Relaxed structures from a DFT study of a neutral Sb atom on Si's site in clean Si(001)-2×1, calculated in a cell of four dimers

They can include metastable forms and reference structures, such as a clean host or a free molecule. Learned potentials proposed many of the starting structures, and made any amorphous part.

A slab (H16SbSi111), relaxed in r2SCAN+rVV10 with the first 32 atoms held:
128
Lattice="10.8716 0 0 0 10.8716 0 0 0 32.5" pbc="T T F"
H 3.276 0.558 6
H 8.711 0.558 6
H 4.878 2.16 6
H 10.314 2.16 6
H 0.558 3.276 6
H 5.994 3.276 6
H 2.16 4.878 6
H 7.596 4.878 6
H 3.276 5.994 6
H 8.711 5.994 6
H 4.878 7.596 6
H 10.314 7.596 6
H 0.558 8.711 6
H 5.994 8.711 6
H 2.16 10.314 6
H 7.596 10.314 6
Si 4.077 1.359 6.968
Si 9.513 1.359 6.968
Si 1.359 4.077 6.968
Si 6.795 4.077 6.968
Si 4.077 6.795 6.968
Si 9.513 6.795 6.968
Si 1.359 9.513 6.968
Si 6.795 9.513 6.968
Si 0 0 8.327
Si 5.436 0 8.327
Si 2.718 2.718 8.327
Si 8.154 2.718 8.327
Si 0 5.436 8.327
Si 5.436 5.436 8.327
Si 2.718 8.154 8.327
Si 8.154 8.154 8.327
Si 1.359 1.359 9.68
Si 6.795 1.359 9.688
Si 4.077 4.077 9.688
Si 9.514 4.076 9.679
Si 1.359 6.795 9.688
Si 6.794 6.796 9.679
Si 4.077 9.513 9.68
Si 9.512 9.513 9.688
Si 2.718 0 11.033
Si 8.154 0 11.05
Si 0 2.717 11.036
Si 5.436 2.718 11.049
Si 2.718 5.436 11.05
Si 8.154 5.436 11.03
Si 0 8.154 11.049
Si 5.435 8.154 11.036
Si 4.07 1.352 12.399
Si 9.519 1.364 12.401
Si 1.354 4.07 12.401
Si 6.803 4.085 12.396
Si 4.082 6.801 12.401
Si 9.504 6.787 12.396
Si 1.365 9.519 12.399
Si 6.788 9.508 12.402
Si 0.013 0.01 13.76
Si 2.712 2.709 13.76
Si 8.161 2.728 13.757
Si 5.45 5.447 13.756
Si 10.857 5.424 13.756
Si 8.146 8.144 13.757
Si 2.724 8.163 13.76
Si 5.423 10.862 13.76
Si 1.363 1.359 15.147
Si 6.79 1.363 15.087
Si 4.086 4.077 15.086
Si 9.512 4.072 15.146
Si 1.349 6.794 15.086
Si 6.795 6.799 15.146
Si 4.072 9.512 15.147
Si 9.517 9.509 15.087
Si 8.154 0 16.421
Si 5.435 2.717 16.445
Si 2.718 5.436 16.419
Si 0.001 8.154 16.445
Si 2.718 0 16.522
Si 0.003 2.716 16.518
Si 8.154 5.436 16.512
Si 5.433 8.156 16.518
Si 9.489 1.31 17.825
Si 4.105 1.387 17.845
Si 1.407 4.102 17.825
Si 6.771 4.053 17.837
Si 4.029 6.769 17.825
Si 9.537 6.819 17.837
Si 1.331 9.485 17.845
Si 6.818 9.561 17.825
Si 5.486 0.056 19.209
Si 2.748 2.745 19.207
Si 8.117 2.659 19.175
Si 5.35 5.373 19.177
Si 0.085 5.499 19.177
Si 2.688 8.127 19.207
Si 8.19 8.213 19.175
Si 10.821 10.816 19.209
Si 9.657 3.964 20.342
Si 6.65 6.909 20.341
Si 1.357 1.335 20.452
Si 4.078 9.538 20.452
Si 6.814 1.376 20.688
Si 4.058 4.061 20.689
Si 1.378 6.81 20.689
Si 9.493 9.496 20.688
Si 2.717 0 21.781
Si 0.037 2.68 21.816
Sb 8.153 5.437 21.768
Si 5.398 8.192 21.816
Si 8.154 0 22.086
Si 5.422 2.703 22.094
Si 2.718 5.436 22.088
Si 0.014 8.169 22.093
Si 4.062 1.195 23.318
Si 9.657 1.361 23.327
Si 1.222 4.068 23.333
Si 4.215 6.803 23.333
Si 6.651 9.51 23.327
Si 1.374 9.676 23.318
Si 6.724 4.132 23.496
Si 9.584 6.74 23.496
Si 2.021 2.012 24.029
Si 3.415 8.859 24.029
Si 8.849 3.393 24.079
Si 7.46 7.479 24.08
Si 0.454 0.451 24.772
Si 10.443 4.948 24.814
Si 5.866 5.923 24.815
Si 4.981 10.419 24.771

A slab (H16SbSi111), relaxed in r2SCAN+rVV10 with the first 32 atoms held:
128
Lattice="10.8716 0 0 0 10.8716 0 0 0 32.5" pbc="T T F"
H 3.276 0.558 6
H 8.711 0.558 6
H 4.878 2.16 6
H 10.314 2.16 6
H 0.558 3.276 6
H 5.994 3.276 6
H 2.16 4.878 6
H 7.596 4.878 6
H 3.276 5.994 6
H 8.711 5.994 6
H 4.878 7.596 6
H 10.314 7.596 6
H 0.558 8.711 6
H 5.994 8.711 6
H 2.16 10.314 6
H 7.596 10.314 6
Si 4.077 1.359 6.968
Si 9.513 1.359 6.968
Si 1.359 4.077 6.968
Si 6.795 4.077 6.968
Si 4.077 6.795 6.968
Si 9.513 6.795 6.968
Si 1.359 9.513 6.968
Si 6.795 9.513 6.968
Si 0 0 8.327
Si 5.436 0 8.327
Si 2.718 2.718 8.327
Si 8.154 2.718 8.327
Si 0 5.436 8.327
Si 5.436 5.436 8.327
Si 2.718 8.154 8.327
Si 8.154 8.154 8.327
Si 1.359 1.359 9.681
Si 6.795 1.359 9.687
Si 4.077 4.077 9.685
Si 9.513 4.077 9.681
Si 1.359 6.795 9.687
Si 6.795 6.795 9.681
Si 4.077 9.513 9.681
Si 9.513 9.513 9.687
Si 2.717 0 11.036
Si 8.154 -0.001 11.048
Si 0 2.717 11.036
Si 5.434 2.719 11.046
Si 2.719 5.434 11.046
Si 8.154 5.436 11.036
Si -0.001 8.154 11.048
Si 5.436 8.154 11.036
Si 4.071 1.356 12.398
Si 9.518 1.363 12.401
Si 1.356 4.071 12.398
Si 6.798 4.083 12.398
Si 4.083 6.798 12.398
Si 9.507 6.791 12.401
Si 1.362 9.518 12.401
Si 6.791 9.507 12.401
Si 0.004 0.004 13.763
Si 2.706 2.706 13.76
Si 8.159 2.727 13.754
Si 5.443 5.443 13.76
Si 10.87 5.431 13.754
Si 8.145 8.145 13.762
Si 2.726 8.159 13.754
Si 5.431 10.87 13.754
Si 1.355 1.355 15.146
Si 6.8 1.359 15.096
Si 4.074 4.074 15.092
Si 9.515 4.079 15.127
Si 1.359 6.8 15.096
Si 6.794 6.794 15.145
Si 4.079 9.515 15.127
Si 9.51 9.51 15.102
Si 5.435 2.719 16.44
Si 2.719 5.436 16.44
Si 8.153 0 16.453
Si 10.854 2.714 16.504
Si 8.172 5.44 16.503
Si 0 8.153 16.453
Si 5.44 8.172 16.503
Si 2.714 10.854 16.504
Si 9.484 1.331 17.85
Si 4.119 1.352 17.817
Si 6.803 4.035 17.817
Si 1.352 4.119 17.817
Si 4.035 6.803 17.817
Si 1.331 9.484 17.85
Si 9.539 6.823 17.851
Si 6.823 9.539 17.851
Si 2.66 2.66 19.1
Si 5.522 5.522 19.093
Si 5.459 0.016 19.216
Si 8.112 2.669 19.22
Si 0.016 5.46 19.216
Si 2.669 8.112 19.22
Si 8.211 8.211 19.217
Si 10.837 10.837 19.21
Si 1.344 1.345 20.491
Si 9.499 4.063 20.474
Si 6.834 6.835 20.498
Si 4.063 9.499 20.474
Si 6.805 1.312 20.678
Sb 4.099 4.099 20.699
Si 1.312 6.805 20.678
Si 9.53 9.53 20.686
Si 10.868 2.726 21.806
Si 8.158 5.424 21.811
Si 5.424 8.159 21.812
Si 2.725 10.868 21.805
Si 10.861 8.168 22.096
Si 8.168 10.861 22.096
Si 5.547 2.595 22.22
Si 2.595 5.547 22.22
Si 9.523 1.51 23.337
Si 9.367 6.783 23.335
Si 6.784 9.367 23.335
Si 1.51 9.523 23.337
Si 3.915 1.323 23.369
Si 1.323 3.915 23.369
Si 6.98 4.084 23.376
Si 4.084 6.98 23.376
Si 0.702 0.702 24.035
Si 10.155 4.735 24.067
Si 6.124 6.123 24.052
Si 4.735 10.154 24.067
Si 2.265 2.265 24.809
Si 8.619 3.152 24.821
Si 7.693 7.692 24.766
Si 3.152 8.619 24.821

A slab (H16SbSi111), relaxed in r2SCAN+rVV10 with the first 32 atoms held:
128
Lattice="10.8716 0 0 0 10.8716 0 0 0 32.5" pbc="T T F"
H 3.276 0.558 6
H 8.711 0.558 6
H 4.878 2.16 6
H 10.314 2.16 6
H 0.558 3.276 6
H 5.994 3.276 6
H 2.16 4.878 6
H 7.596 4.878 6
H 3.276 5.994 6
H 8.711 5.994 6
H 4.878 7.596 6
H 10.314 7.596 6
H 0.558 8.711 6
H 5.994 8.711 6
H 2.16 10.314 6
H 7.596 10.314 6
Si 4.077 1.359 6.968
Si 9.513 1.359 6.968
Si 1.359 4.077 6.968
Si 6.795 4.077 6.968
Si 4.077 6.795 6.968
Si 9.513 6.795 6.968
Si 1.359 9.513 6.968
Si 6.795 9.513 6.968
Si 0 0 8.327
Si 5.436 0 8.327
Si 2.718 2.718 8.327
Si 8.154 2.718 8.327
Si 0 5.436 8.327
Si 5.436 5.436 8.327
Si 2.718 8.154 8.327
Si 8.154 8.154 8.327
Si 1.359 1.359 9.681
Si 6.795 1.359 9.687
Si 4.077 4.077 9.685
Si 9.513 4.077 9.681
Si 1.359 6.795 9.687
Si 6.795 6.795 9.681
Si 4.077 9.513 9.681
Si 9.513 9.513 9.687
Si 2.717 0 11.036
Si 8.154 -0.001 11.048
Si 0 2.717 11.036
Si 5.434 2.719 11.046
Si 2.719 5.434 11.046
Si 8.154 5.437 11.036
Si -0.001 8.154 11.048
Si 5.436 8.154 11.036
Si 4.071 1.356 12.398
Si 9.518 1.363 12.401
Si 1.356 4.071 12.398
Si 6.797 4.083 12.398
Si 4.083 6.798 12.398
Si 9.507 6.791 12.401
Si 1.363 9.518 12.401
Si 6.791 9.507 12.401
Si 0.008 0.009 13.762
Si 2.71 2.71 13.76
Si 8.155 2.723 13.754
Si 5.447 5.448 13.76
Si 10.866 5.427 13.754
Si 8.149 8.149 13.763
Si 2.723 8.155 13.754
Si 5.427 10.866 13.754
Si 1.36 1.36 15.145
Si 6.795 1.354 15.096
Si 4.079 4.08 15.092
Si 9.51 4.075 15.127
Si 1.354 6.795 15.096
Si 6.798 6.798 15.146
Si 4.075 9.51 15.127
Si 9.515 9.516 15.102
Si 5.435 2.718 16.44
Si 2.718 5.435 16.44
Si 8.154 0.001 16.453
Si 10.853 2.714 16.503
Si 8.171 5.44 16.504
Si 0.001 8.154 16.453
Si 5.44 8.171 16.504
Si 2.714 10.854 16.503
Si 4.118 1.351 17.817
Si 6.801 4.035 17.817
Si 1.351 4.118 17.817
Si 4.035 6.802 17.817
Si 9.541 6.823 17.85
Si 6.823 9.541 17.85
Si 9.486 1.331 17.851
Si 1.331 9.487 17.851
Si 2.631 2.631 19.093
Si 5.494 5.494 19.1
Si 5.485 0.041 19.219
Si 8.138 2.694 19.216
Si 0.041 5.485 19.219
Si 2.694 8.138 19.216
Si 8.189 8.189 19.21
Si 10.814 10.814 19.217
Si 1.319 1.32 20.498
Si 9.526 4.091 20.474
Si 6.809 6.809 20.491
Si 4.091 9.527 20.474
Si 6.842 1.349 20.678
Sb 4.055 4.055 20.699
Si 1.349 6.842 20.678
Si 9.495 9.495 20.686
Si 10.866 2.73 21.811
Si 8.157 5.429 21.805
Si 5.428 8.157 21.805
Si 2.729 10.867 21.812
Si 10.857 8.164 22.097
Si 8.164 10.857 22.096
Si 5.559 2.606 22.219
Si 2.606 5.559 22.219
Si 9.658 1.37 23.335
Si 9.502 6.644 23.338
Si 6.643 9.502 23.337
Si 1.37 9.658 23.335
Si 4.07 1.173 23.376
Si 1.173 4.07 23.376
Si 6.831 4.238 23.368
Si 4.238 6.831 23.368
Si 7.451 7.451 24.036
Si 2.032 2.032 24.053
Si 8.871 3.418 24.068
Si 3.418 8.871 24.067
Si 0.463 0.462 24.764
Si 10.407 5.001 24.822
Si 5.887 5.887 24.809
Si 5.001 10.406 24.822

A slab (H16SbSi111), relaxed in r2SCAN+rVV10 with the first 32 atoms held:
128
Lattice="10.8716 0 0 0 10.8716 0 0 0 32.5" pbc="T T F"
H 3.276 0.558 6
H 8.711 0.558 6
H 4.878 2.16 6
H 10.314 2.16 6
H 0.558 3.276 6
H 5.994 3.276 6
H 2.16 4.878 6
H 7.596 4.878 6
H 3.276 5.994 6
H 8.711 5.994 6
H 4.878 7.596 6
H 10.314 7.596 6
H 0.558 8.711 6
H 5.994 8.711 6
H 2.16 10.314 6
H 7.596 10.314 6
Si 4.077 1.359 6.968
Si 9.513 1.359 6.968
Si 1.359 4.077 6.968
Si 6.795 4.077 6.968
Si 4.077 6.795 6.968
Si 9.513 6.795 6.968
Si 1.359 9.513 6.968
Si 6.795 9.513 6.968
Si 0 0 8.327
Si 5.436 0 8.327
Si 2.718 2.718 8.327
Si 8.154 2.718 8.327
Si 0 5.436 8.327
Si 5.436 5.436 8.327
Si 2.718 8.154 8.327
Si 8.154 8.154 8.327
Si 1.359 1.359 9.679
Si 6.795 1.359 9.688
Si 4.077 4.077 9.688
Si 9.512 4.077 9.681
Si 1.359 6.795 9.688
Si 6.795 6.795 9.677
Si 4.077 9.512 9.68
Si 9.513 9.513 9.688
Si 2.717 0.001 11.034
Si 8.154 0.001 11.049
Si 0.001 2.717 11.034
Si 5.435 2.718 11.049
Si 2.718 5.435 11.049
Si 8.152 5.438 11.033
Si 0 8.155 11.049
Si 5.437 8.152 11.033
Si 4.069 1.353 12.4
Si 9.52 1.365 12.401
Si 1.353 4.069 12.4
Si 6.799 4.086 12.398
Si 4.085 6.799 12.398
Si 9.505 6.79 12.398
Si 1.365 9.52 12.401
Si 6.79 9.505 12.398
Si 0.008 0.008 13.763
Si 2.706 2.706 13.762
Si 8.166 2.734 13.754
Si 5.44 5.441 13.762
Si 10.861 5.428 13.754
Si 8.144 8.144 13.76
Si 2.734 8.166 13.754
Si 5.428 10.861 13.754
Si 6.797 1.363 15.075
Si 4.072 4.072 15.097
Si 9.516 4.08 15.146
Si 1.363 6.797 15.075
Si 6.792 6.793 15.144
Si 4.08 9.516 15.146
Si 9.51 9.511 15.096
Si 1.357 1.357 15.151
Si 8.153 0.016 16.43
Si 5.435 2.702 16.433
Si 2.702 5.435 16.433
Si 0.016 8.153 16.43
Si 10.87 2.72 16.52
Si 8.152 5.438 16.515
Si 5.438 8.152 16.515
Si 2.72 10.87 16.52
Si 9.481 1.336 17.841
Si 4.106 1.381 17.845
Si 6.779 4.024 17.823
Si 1.381 4.106 17.845
Si 4.024 6.779 17.823
Si 9.567 6.812 17.823
Si 1.336 9.482 17.842
Si 6.811 9.568 17.823
Si 5.316 5.316 19.12
Si 8.311 8.311 19.117
Si 5.461 0.028 19.218
Si 8.1 2.661 19.216
Si 2.762 2.763 19.198
Si 0.028 5.461 19.218
Si 2.661 8.1 19.216
Si 10.854 10.854 19.192
Si 1.372 1.372 20.438
Si 9.53 4.024 20.458
Sb 6.819 6.821 20.524
Si 4.023 9.53 20.458
Si 6.776 1.341 20.689
Si 4.071 4.071 20.689
Si 1.341 6.776 20.689
Si 9.56 9.56 20.692
Si 2.692 0.025 21.782
Si 0.024 2.692 21.783
Si 8.301 5.285 21.97
Si 5.285 8.303 21.971
Si 8.157 0.006 22.089
Si 5.43 2.711 22.087
Si 2.711 5.431 22.087
Si 0.006 8.157 22.089
Si 3.91 1.355 23.306
Si 9.532 1.506 23.319
Si 1.355 3.91 23.307
Si 1.505 9.532 23.319
Si 6.902 4.054 23.391
Si 9.408 6.816 23.405
Si 4.054 6.902 23.392
Si 6.817 9.408 23.406
Si 0.711 0.711 24.031
Si 10.205 4.753 24.057
Si 6.118 6.118 24.07
Si 4.755 10.205 24.057
Si 2.276 2.276 24.784
Si 8.639 3.167 24.772
Si 7.688 7.687 24.792
Si 3.168 8.64 24.772

A slab (H16SbSi111), relaxed in r2SCAN+rVV10 with the first 32 atoms held:
128
Lattice="10.8716 0 0 0 10.8716 0 0 0 32.5" pbc="T T F"
H 3.276 0.558 6
H 8.711 0.558 6
H 4.878 2.16 6
H 10.314 2.16 6
H 0.558 3.276 6
H 5.994 3.276 6
H 2.16 4.878 6
H 7.596 4.878 6
H 3.276 5.994 6
H 8.711 5.994 6
H 4.878 7.596 6
H 10.314 7.596 6
H 0.558 8.711 6
H 5.994 8.711 6
H 2.16 10.314 6
H 7.596 10.314 6
Si 4.077 1.359 6.968
Si 9.513 1.359 6.968
Si 1.359 4.077 6.968
Si 6.795 4.077 6.968
Si 4.077 6.795 6.968
Si 9.513 6.795 6.968
Si 1.359 9.513 6.968
Si 6.795 9.513 6.968
Si 0 0 8.327
Si 5.436 0 8.327
Si 2.718 2.718 8.327
Si 8.154 2.718 8.327
Si 0 5.436 8.327
Si 5.436 5.436 8.327
Si 2.718 8.154 8.327
Si 8.154 8.154 8.327
Si 1.359 1.359 9.679
Si 6.795 1.359 9.688
Si 4.077 4.077 9.688
Si 9.513 4.077 9.68
Si 1.359 6.795 9.688
Si 6.794 6.795 9.677
Si 4.077 9.513 9.68
Si 9.513 9.513 9.688
Si 2.717 0.001 11.034
Si 8.154 0 11.049
Si 0.001 2.717 11.034
Si 5.435 2.718 11.049
Si 2.717 5.435 11.049
Si 8.152 5.438 11.033
Si 0 8.154 11.049
Si 5.437 8.152 11.033
Si 4.069 1.353 12.401
Si 9.52 1.365 12.4
Si 1.353 4.069 12.401
Si 6.8 4.085 12.398
Si 4.085 6.8 12.398
Si 9.504 6.79 12.398
Si 1.365 9.52 12.4
Si 6.79 9.504 12.398
Si 0.012 0.012 13.762
Si 2.71 2.71 13.763
Si 8.162 2.729 13.754
Si 5.445 5.446 13.76
Si 10.855 5.424 13.754
Si 8.149 8.149 13.762
Si 2.729 8.162 13.754
Si 5.423 10.855 13.754
Si 6.792 1.355 15.075
Si 4.079 4.079 15.095
Si 9.51 4.074 15.146
Si 1.355 6.793 15.075
Si 6.797 6.797 15.143
Si 4.074 9.51 15.146
Si 9.517 9.517 15.097
Si 1.361 1.361 15.151
Si 8.155 0.016 16.433
Si 5.436 2.702 16.43
Si 2.702 5.436 16.43
Si 0.015 8.155 16.433
Si 10.87 2.719 16.52
Si 8.151 5.437 16.515
Si 5.437 8.151 16.515
Si 2.719 10.87 16.52
Si 9.483 1.336 17.845
Si 4.107 1.383 17.841
Si 6.778 4.022 17.823
Si 1.382 4.108 17.841
Si 4.022 6.778 17.823
Si 9.565 6.811 17.823
Si 1.336 9.483 17.845
Si 6.811 9.565 17.823
Si 5.278 5.278 19.117
Si 8.274 8.274 19.12
Si 5.489 0.057 19.215
Si 2.735 2.735 19.192
Si 8.128 2.69 19.218
Si 0.057 5.489 19.216
Si 2.69 8.128 19.218
Si 10.827 10.827 19.199
Si 1.345 1.347 20.439
Si 9.565 4.06 20.458
Sb 6.768 6.771 20.524
Si 4.059 9.566 20.457
Si 6.813 1.377 20.688
Si 4.028 4.029 20.692
Si 1.376 6.813 20.689
Si 9.519 9.518 20.689
Si 2.693 0.026 21.784
Si 0.025 2.694 21.784
Si 8.302 5.288 21.968
Si 5.286 8.306 21.971
Si 8.159 0.006 22.086
Si 5.433 2.712 22.088
Si 2.711 5.433 22.089
Si 0.006 8.158 22.088
Si 4.059 1.213 23.32
Si 9.679 1.362 23.307
Si 1.212 4.058 23.321
Si 1.363 9.679 23.306
Si 6.773 4.181 23.404
Si 9.535 6.685 23.392
Si 4.18 6.774 23.406
Si 6.688 9.536 23.392
Si 2.007 2.006 24.031
Si 8.834 3.382 24.059
Si 7.47 7.47 24.069
Si 3.388 8.839 24.055
Si 0.442 0.441 24.784
Si 10.42 4.948 24.775
Si 5.9 5.901 24.792
Si 4.953 10.425 24.776

A slab (H16SbSi111), relaxed in r2SCAN+rVV10 with the first 32 atoms held:
128
Lattice="10.8716 0 0 0 10.8716 0 0 0 32.5" pbc="T T F"
H 3.276 0.558 6
H 8.711 0.558 6
H 4.878 2.16 6
H 10.314 2.16 6
H 0.558 3.276 6
H 5.994 3.276 6
H 2.16 4.878 6
H 7.596 4.878 6
H 3.276 5.994 6
H 8.711 5.994 6
H 4.878 7.596 6
H 10.314 7.596 6
H 0.558 8.711 6
H 5.994 8.711 6
H 2.16 10.314 6
H 7.596 10.314 6
Si 4.077 1.359 6.968
Si 9.513 1.359 6.968
Si 1.359 4.077 6.968
Si 6.795 4.077 6.968
Si 4.077 6.795 6.968
Si 9.513 6.795 6.968
Si 1.359 9.513 6.968
Si 6.795 9.513 6.968
Si 0 0 8.327
Si 5.436 0 8.327
Si 2.718 2.718 8.327
Si 8.154 2.718 8.327
Si 0 5.436 8.327
Si 5.436 5.436 8.327
Si 2.718 8.154 8.327
Si 8.154 8.154 8.327
Si 1.359 1.358 9.681
Si 6.794 1.361 9.686
Si 4.078 4.077 9.686
Si 9.511 4.077 9.679
Si 1.359 6.796 9.688
Si 6.795 6.793 9.679
Si 4.076 9.513 9.681
Si 9.514 9.513 9.688
Si 8.155 0.004 11.045
Si 5.434 2.717 11.05
Si 10.867 2.717 11.032
Si 2.722 5.437 11.045
Si 8.155 5.438 11.037
Si 5.435 8.149 11.032
Si 2.716 10.87 11.039
Si 0.002 8.155 11.051
Si 4.07 1.352 12.403
Si 9.52 1.363 12.404
Si 1.353 4.072 12.387
Si 6.8 4.083 12.399
Si 4.081 6.802 12.404
Si 9.509 6.791 12.403
Si 1.364 9.518 12.409
Si 6.789 9.507 12.387
Si 0.006 0.007 13.769
Si 2.69 2.704 13.751
Si 8.163 2.731 13.759
Si 0.011 5.434 13.752
Si 5.444 5.441 13.76
Si 2.729 8.164 13.769
Si 8.148 8.161 13.751
Si 5.426 10.849 13.752
Si 6.811 1.331 15.077
Si 4.043 4.088 15.077
Si 9.547 4.067 15.128
Si 1.365 6.799 15.108
Si 6.78 6.825 15.127
Si 9.511 9.513 15.108
Si 1.355 1.355 15.157
Si 4.078 9.514 15.157
Si 5.324 2.606 16.354
Si 8.263 5.546 16.425
Si 0.008 2.718 16.537
Si 2.711 5.435 16.467
Si 0.012 8.166 16.46
Si 5.436 8.161 16.536
Si 2.706 10.86 16.531
Si 8.152 10.864 16.467
Si 9.517 1.303 17.854
Si 4.074 1.356 17.879
Si 1.385 4.102 17.865
Sb 6.766 4.05 17.877
Si 4.022 6.799 17.854
Si 9.569 6.851 17.88
Si 1.334 9.487 17.868
Si 6.82 9.539 17.866
Si 5.461 0.015 19.23
Si 2.761 2.77 19.231
Si 0.031 5.456 19.229
Si 2.658 8.116 19.24
Si 8.201 8.212 19.231
Si 10.861 10.838 19.237
Si 8.224 2.554 19.356
Si 5.3 5.536 19.356
Si 1.375 1.375 20.49
Si 9.531 4.077 20.528
Si 6.823 6.848 20.531
Si 4.061 9.501 20.493
Si 6.762 1.302 20.739
Si 4.06 4.083 20.737
Si 1.338 6.775 20.704
Si 9.532 9.529 20.704
Si 2.716 0.002 21.816
Si 0.021 2.715 21.842
Si 8.147 5.432 21.832
Si 5.429 8.178 21.848
Si 5.434 2.716 22.113
Si 2.697 5.438 22.127
Si 10.868 8.149 22.102
Si 8.159 10.851 22.127
Si 3.925 1.349 23.343
Si 9.521 1.502 23.348
Si 9.367 6.785 23.348
Si 1.506 9.515 23.336
Si 1.357 3.926 23.376
Si 6.938 4.077 23.35
Si 4.076 6.942 23.35
Si 6.797 9.363 23.381
Si 0.7 0.691 24.044
Si 10.171 4.732 24.049
Si 6.125 6.127 24.043
Si 4.74 10.174 24.049
Si 2.27 2.25 24.805
Si 8.605 3.166 24.788
Si 7.698 7.679 24.799
Si 3.167 8.611 24.788

A slab (H16SbSi111), relaxed in r2SCAN+rVV10 with the first 32 atoms held:
128
Lattice="10.8716 0 0 0 10.8716 0 0 0 32.5" pbc="T T F"
H 3.276 0.558 6
H 8.711 0.558 6
H 4.878 2.16 6
H 10.314 2.16 6
H 0.558 3.276 6
H 5.994 3.276 6
H 2.16 4.878 6
H 7.596 4.878 6
H 3.276 5.994 6
H 8.711 5.994 6
H 4.878 7.596 6
H 10.314 7.596 6
H 0.558 8.711 6
H 5.994 8.711 6
H 2.16 10.314 6
H 7.596 10.314 6
Si 4.077 1.359 6.968
Si 9.513 1.359 6.968
Si 1.359 4.077 6.968
Si 6.795 4.077 6.968
Si 4.077 6.795 6.968
Si 9.513 6.795 6.968
Si 1.359 9.513 6.968
Si 6.795 9.513 6.968
Si 0 0 8.327
Si 5.436 0 8.327
Si 2.718 2.718 8.327
Si 8.154 2.718 8.327
Si 0 5.436 8.327
Si 5.436 5.436 8.327
Si 2.718 8.154 8.327
Si 8.154 8.154 8.327
Si 1.359 1.358 9.681
Si 6.794 1.361 9.686
Si 4.079 4.076 9.686
Si 9.511 4.078 9.679
Si 1.359 6.796 9.688
Si 6.795 6.793 9.679
Si 4.076 9.513 9.681
Si 9.514 9.513 9.688
Si 8.155 0.004 11.045
Si 5.434 2.717 11.05
Si 10.867 2.717 11.032
Si 2.722 5.437 11.045
Si 8.155 5.438 11.037
Si 5.435 8.149 11.032
Si 2.716 10.87 11.039
Si 0.002 8.156 11.051
Si 4.07 1.352 12.403
Si 9.519 1.363 12.404
Si 1.353 4.072 12.386
Si 6.8 4.082 12.399
Si 4.081 6.802 12.404
Si 9.508 6.791 12.403
Si 1.364 9.518 12.409
Si 6.789 9.507 12.386
Si 0.01 0.012 13.769
Si 2.695 2.708 13.751
Si 8.158 2.727 13.76
Si 0.007 5.43 13.751
Si 5.449 5.445 13.759
Si 2.725 8.159 13.769
Si 8.152 8.165 13.752
Si 5.421 10.844 13.751
Si 6.805 1.325 15.076
Si 4.048 4.094 15.076
Si 9.542 4.062 15.127
Si 1.358 6.794 15.107
Si 6.784 6.829 15.127
Si 9.517 9.518 15.107
Si 1.36 1.36 15.157
Si 4.073 9.509 15.157
Si 5.324 2.606 16.353
Si 8.264 5.546 16.425
Si 0.007 2.719 16.536
Si 2.71 5.434 16.466
Si 0.012 8.166 16.459
Si 5.436 8.161 16.536
Si 2.706 10.86 16.531
Si 8.152 10.865 16.467
Si 9.516 1.304 17.853
Si 4.074 1.356 17.879
Sb 6.768 4.049 17.877
Si 1.385 4.103 17.865
Si 4.02 6.799 17.854
Si 9.569 6.852 17.88
Si 1.333 9.487 17.867
Si 6.82 9.539 17.865
Si 5.487 0.043 19.23
Si 2.733 2.744 19.229
Si 0.058 5.484 19.231
Si 2.683 8.143 19.237
Si 8.174 8.185 19.228
Si 10.833 10.812 19.239
Si 8.254 2.582 19.355
Si 5.271 5.507 19.355
Si 1.346 1.345 20.492
Si 9.564 4.106 20.53
Si 6.794 6.814 20.526
Si 4.092 9.53 20.49
Si 6.8 1.342 20.738
Si 4.02 4.045 20.74
Si 1.375 6.814 20.704
Si 9.493 9.492 20.704
Si 2.718 0 21.815
Si 0.023 2.713 21.847
Si 8.148 5.43 21.83
Si 5.432 8.176 21.842
Si 5.434 2.717 22.113
Si 2.697 5.441 22.127
Si 10.867 8.151 22.102
Si 8.156 10.851 22.127
Si 4.066 1.207 23.343
Si 6.796 4.22 23.35
Si 9.502 6.648 23.346
Si 4.22 6.802 23.349
Si 1.362 9.66 23.335
Si 9.66 1.358 23.35
Si 1.209 4.077 23.381
Si 6.644 9.509 23.376
Si 2.018 2.019 24.05
Si 8.846 3.408 24.043
Si 3.41 8.854 24.044
Si 7.449 7.451 24.05
Si 0.456 0.446 24.79
Si 10.397 4.981 24.799
Si 5.883 5.885 24.79
Si 4.968 10.424 24.804
